Relaxed structures: amorphous B56Y24Si20 oxide

A learned potential made each cell by melting and quenching, and DFT then relaxed it at 0 K.

A cell of the glass, with its volume free (B21O61Si8Y9), relaxed in r2SCAN+rVV10:
99
Lattice="10.7167 0 0 0 10.7167 0 0 0 10.7167" pbc="T T T"
O 7.391 6.002 0.066
Si 6.962 7.594 0.175
O 4.953 0.859 0.438
O 2.54 2.184 0.414
O 0.347 0.644 0.652
O 6.884 3.485 0.677
O 4.013 4.652 0.695
B 9.998 6.356 0.97
O 1.658 5.053 1.208
Si 1.353 1.647 1.367
O 9.82 5.033 1.419
B 3.062 4.914 1.632
O 6.528 8.017 1.629
B 5.306 0.609 1.777
Y 8.32 2.143 1.847
O 9.472 7.33 1.796
O 0.362 2.825 1.933
Si 0.422 4.418 2.102
O 0.696 8.826 2.217
O 6.489 1.02 2.287
Y 5.371 4.01 2.466
B 10.301 8.204 2.55
O 4.391 0.009 2.65
O 2.08 0.965 2.648
O 3.278 4.904 2.947
B 3.485 1.068 3.229
O 4.246 2.257 3.221
O 9.35 0.72 3.31
O 7.588 3.668 3.288
Y 7.566 7.771 3.471
O 6.095 6.069 3.59
O 0.531 4.787 3.676
O 9.735 8.431 3.804
Y 0.592 10.282 3.826
O 9.004 5.455 4.044
B 8.206 4.319 4.288
O 7.287 9.951 4.376
B 10.312 5.493 4.502
O 3.302 0.595 4.645
Si 8.56 0.253 4.675
Y 5.643 0.681 4.705
O 5.191 4.309 4.8
B 5.725 5.608 4.781
O 7.734 1.556 5.279
O 2.011 2.527 5.286
Y 2.281 4.715 5.441
B 2.545 1.369 5.592
O 8.148 3.944 5.596
O 0.129 6.068 5.564
O 1.281 9.18 5.584
O 9.694 10.377 5.617
O 7.948 7.329 5.72
O 3.222 6.627 5.807
O 5.939 6.113 6.024
B 7.626 2.746 6.136
B 5.133 3.715 6.076
Y 10.017 8.157 6.13
O 6.109 2.798 6.403
B 7.061 6.737 6.523
O 3.584 8.825 6.731
O 2.398 0.63 6.757
O 4.069 3.942 6.814
B 3.494 7.431 6.806
Si 2.231 9.726 6.76
O 5.814 0.329 7.057
O 8.16 2.584 7.517
O 6.072 8.729 7.548
O 1.75 4.502 7.66
B 6.412 10.024 7.706
O 10.274 3.614 7.805
O 7.049 6.673 7.926
O 9.191 8.48 7.985
O 3.63 6.874 8.146
B 9.004 3.46 8.241
O 1.562 9.385 8.215
B 0.665 4.21 8.391
B 6.301 7.689 8.425
Y 6.339 1.907 8.677
O 7.398 10.401 8.66
Y 3.727 4.399 8.954
O 4.168 2.155 9.102
O 5.957 4.204 9.1
Si 8.713 9.41 9.148
B 2.921 7.189 9.298
B 2.356 9.511 9.332
O 8.52 4.07 9.358
O 9.94 10.337 9.618
O 5.835 7.764 9.707
O 0.676 4.424 9.767
O 2.763 10.709 9.805
O 2.37 6.072 9.859
O 2.824 8.38 9.918
Si 7.154 4.518 10.159
Si 3.601 1.252 10.297
B 1.142 5.599 10.404
O 8.185 8.56 10.414
B 9.946 0.63 10.519
O 8.928 1.5 10.624
O 0.175 6.601 10.712

A cell of the glass, with its volume free (B21O59Si7Y9), relaxed in r2SCAN+rVV10:
96
Lattice="10.491 0 0 0 10.491 0 0 0 10.491" pbc="T T T"
O 5.612 2.972 0.291
Y 7.459 8.142 0.335
Si 0.083 9.889 0.258
O 1.472 2.013 0.358
Si 0.414 3.184 0.38
O 9.341 6.645 0.582
Y 1.346 6.731 0.652
B 4.565 7.546 0.901
O 9.834 0.505 1.22
O 1.057 8.969 1.269
B 4.841 2.795 1.395
O 5.418 8.487 1.378
B 8.632 5.998 1.507
O 3.391 7.269 1.562
O 3.96 3.768 1.814
O 7.168 1.042 1.871
O 0.156 3.304 1.987
O 8.871 4.783 2.014
O 7.425 6.564 2.014
O 8.177 9.153 2.048
Si 8.537 0.192 2.211
O 4.926 1.688 2.203
B 1.869 9.213 2.429
O 2.975 9.936 2.543
B 6.001 0.88 2.569
B 10.064 4.463 2.622
O 0.671 5.561 2.58
B 3.029 3.541 2.802
O 2.432 2.386 3.082
B 7.515 7.064 3.323
Y 4.497 8.333 3.426
O 1.336 8.502 3.519
O 2.678 4.723 3.557
O 5.754 0.099 3.669
O 9.012 0.703 3.67
B 1.479 5.361 3.671
O 8.821 7.243 3.807
Y 0.342 2.002 3.985
O 9.856 4.144 4.05
O 6.38 7.23 4.035
Y 3.599 0.92 4.367
B 0.782 9.338 4.486
O 1.269 0.104 4.679
O 4.464 2.96 4.937
B 9.031 8.083 4.893
O 0.977 5.569 4.963
B 10.165 5.024 5.064
O 3.673 6.795 5.107
O 10.146 8.878 5.141
O 6.819 2.777 5.32
O 3.813 9.338 5.349
B 5.672 3.449 5.412
Y 7.765 0.959 5.527
O 1.853 2.76 5.623
O 8.085 8.176 5.837
O 9.708 2.138 5.869
Y 3.255 4.624 5.903
O 5.533 4.699 6.031
O 9.304 5.323 6.05
Si 3.54 7.998 6.243
Y 6.354 6.7 6.297
B 1.943 1.969 6.71
O 3.209 1.359 6.907
O 2.024 7.946 6.872
O 6.692 10.163 6.911
B 10.122 1.459 6.969
O 4.72 7.633 7.285
O 9.241 0.557 7.463
O 0.907 1.6 7.518
Si 9.291 5.922 7.583
O 10.398 7.135 7.596
Y 8.736 9.015 7.807
O 7.909 6.644 7.949
B 1.261 7.488 7.916
O 2.379 4.377 7.993
B 6.087 9.816 8.069
Si 4.135 1.168 8.242
O 5.264 2.342 8.238
O 4.807 10.225 8.375
O 9.561 4.641 8.518
O 7.515 3.48 8.965
O 5.324 4.882 8.985
O 6.839 9.132 8.993
B 8.839 3.697 9.194
O 1.621 7.404 9.182
Si 5.939 3.402 9.26
B 2.282 4.681 9.268
O 3.194 1.377 9.517
B 4.544 5.703 9.745
O 1.217 10.479 9.732
O 9.493 9.06 9.919
B 1.958 1.095 9.979
O 3.225 5.425 9.991
O 9.506 2.929 10.106
O 1.183 4.493 10.204
O 5.117 6.783 10.344

A cell of the glass, with its volume free (B21O61Si8Y9), relaxed in r2SCAN+rVV10:
99
Lattice="10.6184 0 0 0 10.6184 0 0 0 10.6184" pbc="T T T"
O 1.546 5.712 0.099
O 0.614 9.45 0.357
Y 8.181 6.64 0.481
B 1.706 10.253 0.507
Si 6.874 10.038 0.647
Si 4.69 6.728 0.853
O 3.685 5.445 1.037
O 7.931 4.129 1.208
B 2.308 5.444 1.163
O 6.152 6.098 1.249
Si 9.56 3.939 1.278
O 1.86 0.529 1.497
Y 4.076 0.955 1.516
O 5.498 9.772 1.543
O 10.216 2.536 1.639
O 7.989 10.598 1.656
O 5.995 2.344 2.006
O 4.272 7.753 2.051
O 1.881 5.085 2.421
O 10.083 4.924 2.535
B 4.906 8.912 2.542
O 8.558 7.39 2.629
Y 6.259 4.686 2.936
B 0.765 4.616 3.014
O 3.096 2.169 3.122
O 3.857 9.835 3.116
Y 0.837 1.518 3.208
B 6.58 2.053 3.225
Y 8.334 9.498 3.411
O 5.926 8.594 3.629
B 8.802 6.495 3.652
O 10.465 9.931 3.696
O 7.486 2.863 3.811
O 5.979 0.99 3.888
O 0.81 3.735 4.041
O 4.646 3.813 4.021
B 3.702 2.888 4.105
O 7.939 5.527 4.065
B 3.218 9.54 4.282
O 9.949 6.662 4.456
O 2.017 10.199 4.521
B 0.764 9.552 4.61
O 5.098 6.352 4.829
Y 9.317 3.785 4.881
Si 5.25 7.956 4.979
B 6.121 0.451 5.133
O 10.159 1.65 5.051
O 3.764 8.632 5.143
O 7.239 10.33 5.355
O 3.318 2.52 5.461
O 8.52 8.44 5.522
O 0.59 8.626 5.596
Si 9.929 7.642 5.742
B 4.537 5.495 5.808
O 3.253 5.337 6.045
O 5.112 0.564 6.051
B 7.448 9.149 6.235
O 6.212 8.318 6.266
O 0.023 4.853 6.4
B 10.032 1.493 6.459
Si 4.234 1.797 6.599
O 5.527 5.043 6.713
O 9.116 2.612 6.853
O 9.612 0.237 6.974
Y 1.92 3.988 6.96
O 0.825 1.88 7.097
O 9.941 6.966 7.207
O 5.297 2.742 7.368
B 10.471 5.714 7.449
B 1.79 1.027 7.54
B 5.605 4.039 7.605
O 7.806 9.452 7.595
O 3.08 1.575 7.706
B 9.112 9.965 7.834
O 8.359 4.542 7.855
O 1.652 10.371 7.882
B 8.663 3.152 8.033
O 4.144 9.281 8.114
B 7.363 5.178 8.548
O 0.507 5.362 8.6
Y 5.985 8.327 8.695
Si 2.721 9.434 8.747
O 6.238 4.302 8.827
O 3.099 4.091 8.868
O 9.786 9.382 8.86
O 7.372 6.423 8.984
O 1.689 8.181 8.956
O 8.457 2.52 9.173
B 3.681 3.418 9.739
Si 0.266 8.524 9.665
B 0.312 5.729 10.028
O 4.675 7.346 10.021
O 10.254 7.103 10.144
O 6.285 0.509 10.231
O 2.811 10.194 10.25
Y 6.777 2.596 10.478
O 4.331 2.674 10.538
O 9.896 4.85 10.573
O 7.3 8.64 10.566

A cell of the glass, with its volume free (B21O59Si7Y9), relaxed in r2SCAN+rVV10:
96
Lattice="10.2938 0 0 0 10.2938 0 0 0 10.2938" pbc="T T T"
B 10.074 1.783 0.135
O 5.238 8.819 0.095
O 2.418 7.081 0.335
O 9.169 4.945 0.476
O 7.005 5.973 0.551
O 8.77 9.886 0.571
B 4.111 9.459 0.653
O 4.167 0.609 0.893
O 6.025 2.611 0.88
O 1.655 4.969 0.892
O 0.624 2.351 1.052
B 1.533 6.393 1.119
B 8.071 5.366 1.162
O 2.9 2.302 1.918
B 3.968 1.362 1.999
O 0.597 6.821 1.965
O 3.765 8.818 1.962
B 1.446 1.746 2.125
O 1.405 0.36 2.152
Y 9.638 8.956 2.272
O 8.125 5.176 2.537
Y 6.938 1.865 2.716
Y 0.219 4.58 2.705
O 8.154 7.517 2.671
B 4.161 7.845 2.864
O 9.025 2.634 3.134
O 4.587 1.184 3.18
B 8.05 6.378 3.297
O 1.051 2.431 3.409
O 5.434 7.824 3.373
O 8.015 10.231 3.36
O 3.102 7.294 3.528
O 2.186 5.043 3.723
Y 2.636 9.822 3.821
B 10.033 2.199 3.908
O 5.933 3.457 3.938
O 0.598 9.119 4.144
Y 3.468 3.213 4.237
B 2.83 6.112 4.397
O 8.041 6.25 4.679
B 5.85 8.001 4.666
B 7.777 9.896 4.697
O 10.044 4.871 4.888
O 4.087 5.444 4.896
O 6.644 9.003 5.082
O 2.812 1.239 5.199
O 9.912 1.702 5.181
B 10.27 9.058 5.344
B 9.167 5.78 5.383
O 8.906 9.179 5.441
O 7.418 0.807 5.495
Si 6.203 3.505 5.539
B 5.141 5.862 5.637
O 2.089 6.653 5.636
O 5.528 7.178 5.735
O 7.78 3.275 5.865
O 3.347 9.034 5.867
Si 8.525 1.848 6.03
O 5.062 2.512 6.103
O 1.972 3.184 6.134
O 5.968 4.975 6.239
B 2.273 1.872 6.329
Si 2.203 8.081 6.475
O 0.723 8.801 6.464
O 9.419 6.363 6.579
Y 4.569 0.543 6.924
Y 1.035 4.966 6.94
Y 7.799 7.893 7.034
O 2.433 1.193 7.507
O 8.918 1.777 7.59
O 3.326 5.27 7.688
O 5.664 9.328 8.023
O 2.383 7.747 8.052
O 8.73 9.34 8.237
O 9.254 4.224 8.4
B 4.017 4.762 8.579
Si 8.453 2.857 8.699
O 6.874 3.105 8.684
O 4.623 1.789 8.909
O 6.429 7.37 8.944
O 8.5 6.428 9.029
B 5.712 8.599 9.145
O 1.775 3.605 9.176
O 0.56 5.653 9.198
B 9.416 5.339 9.344
O 4.753 4.302 9.528
Si 9.589 9.694 9.506
O 0.289 0.807 9.569
Si 2.023 8.215 9.555
Y 2.533 1.526 9.681
Si 5.604 2.828 9.655
B 7.294 6.583 9.658
O 0.47 8.572 9.776
B 1.367 4.671 9.852
O 2.962 9.484 9.936
O 8.851 2.316 10.184

A cell of the glass, with its volume free (B21O61Si8Y9), relaxed in r2SCAN+rVV10:
99
Lattice="11.1383 0 0 0 11.1383 0 0 0 11.1383" pbc="T T T"
B 6.332 10.804 0.014
B 0.819 3.575 0.127
O 6.175 9.436 0.068
O 5.278 0.443 0.407
O 10.613 3.975 0.521
Y 8.995 6.006 0.639
O 5.431 5.018 0.746
O 9.77 8.208 1.021
B 5.335 1.623 1.156
O 1.735 3.344 1.196
O 6.573 2.092 1.435
O 4.174 2.254 1.469
O 8.339 3.708 1.523
O 10.101 1.603 1.665
Si 9.874 3.189 1.738
B 6.205 5.095 1.783
O 7.133 6.08 2.205
B 10.27 7.712 2.198
B 7.301 2.916 2.28
O 10.083 6.405 2.478
B 10.393 0.88 2.818
O 6.386 4.091 2.871
Y 2.532 2.494 3.098
O 10.883 8.599 3.114
O 10.438 3.696 3.196
O 0.51 0.792 3.28
O 7.945 2.267 3.366
O 9.309 0.339 3.517
B 8.066 0.923 3.6
Si 7.243 5.331 3.718
O 6.996 0.179 4.02
B 9.952 4.428 4.232
O 3.913 3.587 4.281
O 8.668 4.891 4.302
O 2.989 0.789 4.533
Si 10.831 8.408 4.694
O 6.461 6.144 4.799
O 1.284 2.852 4.952
B 3.497 10.766 4.978
O 5.453 2.014 5.194
O 2.456 9.824 5.217
Si 6.007 0.527 5.273
B 4.644 3.153 5.298
O 9.788 7.375 5.313
O 4.802 10.536 5.251
Y 0.931 0.684 5.421
O 10.739 4.502 5.408
O 1.14 7.86 5.39
O 10.655 9.862 5.465
B 0.284 3.275 5.737
B 2.224 8.616 5.851
Y 7.7 7.19 6.198
O 7.683 9.278 6.347
O 6.919 0.386 6.612
O 4.676 3.781 6.55
O 11.01 2.471 6.758
B 7.84 10.522 6.761
O 2.921 8.194 6.895
Y 11.084 6.397 6.989
Si 10.423 9.956 7.118
O 9.081 10.903 7.348
O 9.063 5.712 7.383
O 0.457 11.005 7.51
O 10.496 8.529 7.83
Si 5.28 3.372 7.989
O 6.895 3.374 7.996
B 3.196 8.364 8.241
O 4.808 1.825 8.323
O 7.012 6.85 8.295
O 1.404 6.318 8.507
O 3.458 11.068 8.608
Y 10.357 1.468 8.726
Si 8.347 6.073 8.791
O 4.309 7.959 8.785
B 3.802 1.212 8.938
B 7.831 3.536 8.992
O 2.2 9.101 8.998
O 4.753 4.307 9.189
B 2.419 10.407 9.229
O 8.778 2.66 9.25
O 7.825 4.783 9.695
O 9.5 6.711 9.72
Y 5.314 6.433 9.843
O 2.986 1.896 9.873
O 9.826 10.863 10.021
Si 1.686 6.059 10.086
O 1.589 11.111 10.097
B 1.741 1.34 10.23
Y 10.685 8.554 10.173
O 8.292 9.154 10.178
O 1.387 4.418 10.258
B 8.557 10.525 10.304
O 0.674 2.127 10.47
O 3.238 6.056 10.604
O 7.527 0.203 10.712
B 7.191 8.577 10.817
O 0.782 7.019 10.988
O 7.092 7.256 10.994
Y 3.577 3.9 11.101

A cell of the glass, with its volume free (B21O59Si7Y9), relaxed in r2SCAN+rVV10:
96
Lattice="10.7602 0 0 0 10.7602 0 0 0 10.7602" pbc="T T T"
O 5.062 3.337 0.258
B 8.442 10.066 0.26
O 7.275 10.671 0.434
O 5.599 8.531 0.645
B 3.352 0.157 0.797
O 3.68 1.507 0.809
O 8.938 5.28 0.774
O 5.778 5.916 0.825
O 1.456 8.609 0.86
O 9.453 9.937 1.148
O 10.029 2.062 1.521
O 0.968 3.822 1.537
Si 6.169 7.31 1.529
O 7.868 7.257 1.584
O 3.4 5.055 1.664
B 8.162 5.803 1.754
Y 10.171 8.007 1.848
B 0.367 2.64 1.933
B 1.636 9.522 1.863
O 2.633 10.488 1.858
Si 2.077 4.61 2.428
O 6.203 2.705 2.811
Y 5.431 4.667 2.832
O 7.69 5.271 2.89
O 0.713 9.551 2.868
Y 9.894 0.426 2.968
O 1.045 1.89 2.983
O 1.416 5.985 3.018
O 5.752 7.161 3.081
O 7.53 0.535 3.599
O 2.631 3.536 3.565
O 8.606 9.204 3.597
B 2.138 2.27 3.721
O 9.851 6.883 3.792
B 7.499 9.933 3.927
Si 6.332 1.65 3.951
O 4.931 0.894 4.256
Si 0.412 6.141 4.295
Y 7.636 7.255 4.32
O 2.604 1.367 4.65
O 6.494 9.349 4.597
O 0.12 4.596 4.681
B 3.761 0.625 4.882
O 5.02 4.458 4.946
O 9.852 2.54 4.983
O 10.603 0.287 5.195
O 6.901 2.244 5.385
O 1.214 6.98 5.425
B 10.06 3.848 5.465
B 10.294 1.479 5.709
O 3.63 10.355 5.771
B 5.231 4.082 6.192
O 6.886 7.615 6.445
B 7.215 1.574 6.511
Y 5.499 9.37 6.536
O 9.561 4.288 6.618
B 1.206 7.4 6.725
Y 1.531 10.582 6.755
O 4.491 3.109 6.903
O 6.267 4.737 6.896
O 6.626 0.429 6.957
O 8.909 6.554 6.985
O 10.517 1.591 7.096
O 1.977 8.42 7.2
B 7.641 6.865 7.302
O 8.192 2.087 7.366
O 2.543 1.409 7.682
Si 10.104 5.438 7.715
O 0.4 6.794 7.666
B 9.38 1.615 7.85
O 0.76 4.404 7.979
Si 3.57 2.521 8.094
B 6.385 5.187 8.16
O 7.021 6.342 8.445
O 0.238 9.879 8.683
B 1.744 4.642 8.844
O 5.56 9.485 8.827
O 2.911 3.8 8.93
O 9.347 0.911 9.017
B 9.821 10.314 9.128
O 5.714 4.575 9.207
O 9.456 5.245 9.212
Y 6.891 0.683 9.268
O 4.543 1.824 9.305
Y 1.35 7.901 9.523
O 1.865 5.711 9.684
O 3.751 7.645 9.703
O 8.781 9.583 9.683
O 7.121 2.734 9.897
B 6.12 3.534 10.044
Si 4.708 8.901 10.082
Y 3.969 5.511 10.386
B 9.566 5.868 10.418
O 3.73 10.142 10.515
O 10.288 7.011 10.599
B 4.387 2.195 10.654
